Relaxed structures: In0.875Ga0.125As/In0.125Al0.875As0.5Sb0.5 on GaSb(001)

Each layer is strained to the substrate's lattice, and an alloy is one quasirandom cell.

A superlattice of the two layers (Al21As38Ga3In24Sb10), relaxed in r2SCAN:
96
Lattice="8.6394 0 0 0 8.6394 0 0 0 35.2416" pbc="T T T"
Ga 4.319 4.328 0.635
In 0 4.391 0.64
In 4.341 8.624 0.628
In 8.612 8.559 0.679
As 2.261 4.321 2.07
As 6.378 4.33 2.062
As 2.169 8.633 2.146
As 6.462 8.621 2.183
In 6.462 2.185 3.634
In 2.192 6.461 3.64
In 2.173 2.174 3.656
In 6.441 6.446 3.656
As 8.638 6.464 5.131
As 4.336 2.16 5.199
As 8.619 2.168 5.171
As 4.314 6.473 5.195
In 4.339 4.328 6.714
In 8.614 4.337 6.691
In 4.34 8.624 6.713
In 8.611 8.614 6.694
As 2.16 0.002 8.197
As 2.151 4.316 8.175
As 6.482 4.412 8.269
As 6.469 8.536 8.292
In 2.175 2.175 9.702
In 6.466 2.169 9.71
In 2.169 6.463 9.694
Ga 6.46 6.457 9.706
As 8.54 6.479 11.096
As 0.004 2.156 11.186
As 4.408 6.39 11.164
As 4.317 2.248 11.253
Ga 4.341 4.338 12.617
In 8.619 4.34 12.653
In 4.327 8.617 12.655
In 8.63 8.616 12.659
As 2.278 4.343 14.037
As 6.36 4.321 14.073
As 6.477 0.006 14.17
As 2.16 8.627 14.178
In 2.212 2.211 15.638
In 6.43 2.185 15.644
In 6.45 6.462 15.628
In 2.197 6.437 15.659
As 8.631 2.278 17.115
As 8.624 6.375 17.129
As 4.343 6.494 17.224
As 4.329 2.156 17.26
In 8.636 0.012 18.537
Al 4.412 4.35 18.508
Al 8.538 4.323 18.515
Al 4.336 8.617 18.562
As 6.464 4.342 19.929
Sb 2.168 4.343 19.953
As 2.271 8.618 19.964
As 6.381 8.634 19.978
Al 6.384 2.169 21.247
Al 2.284 2.048 21.323
Al 6.459 6.49 21.309
Al 2.184 6.595 21.412
As 4.35 2.139 22.694
Sb 8.638 2.137 22.709
As 4.356 6.515 22.707
As 8.609 6.538 22.683
Al 4.318 4.324 23.97
Al 4.416 0.01 24.078
Al 0.023 4.457 24.074
Al 8.54 8.539 24.184
As 6.444 0.045 25.516
Sb 6.451 4.271 25.525
Sb 2.214 4.37 25.605
Sb 2.193 8.602 25.618
Al 6.454 2.035 26.988
Al 2.178 2.168 27.116
In 6.365 6.579 27.117
Al 2.309 6.484 27.243
Sb 4.36 2.117 28.647
Sb 8.589 2.194 28.578
Sb 0.055 6.437 28.667
As 4.278 6.522 28.745
Al 4.421 4.419 30.065
Al 8.496 4.299 30.19
Al 4.314 8.54 30.211
In 0.007 0.018 30.343
Sb 2.184 4.32 31.538
As 6.414 4.351 31.572
As 2.32 8.607 31.713
As 6.32 8.606 31.693
Al 6.309 2.184 32.91
Al 2.335 2.09 33.001
Al 6.429 6.453 33.013
Al 2.196 6.519 33.076
Sb 8.62 2.138 34.249
As 8.62 6.493 34.28
As 4.345 2.254 34.437
As 4.327 6.373 34.418
